Relaxed crystal structures

Sr2MnTeO6 (R-3), relaxed in r2SCAN+U:
{"group": "R-3", "cell": {"a": 5.72, "c": 13.792}, "sites": [["Sr", "6c", 0, 0, 0.2507], ["Mn", "3a", 0, 0, 0], ["Te", "3b", 0, 0, 0.5], ["O", "18f", 0.2305, 0.3532, 0.0865]]}

Sr2MnIrO6 (I4/m), relaxed in r2SCAN+U:
{"group": "I4/m", "cell": {"a": 5.406, "c": 8.319}, "sites": [["Sr", "4d", 0, 0.5, 0.25], ["Mn", "2a", 0, 0, 0], ["Ir", "2b", 0, 0, 0.5], ["O", "4e", 0, 0, 0.2653], ["O", "8h", 0.1958, 0.2992, 0]]}
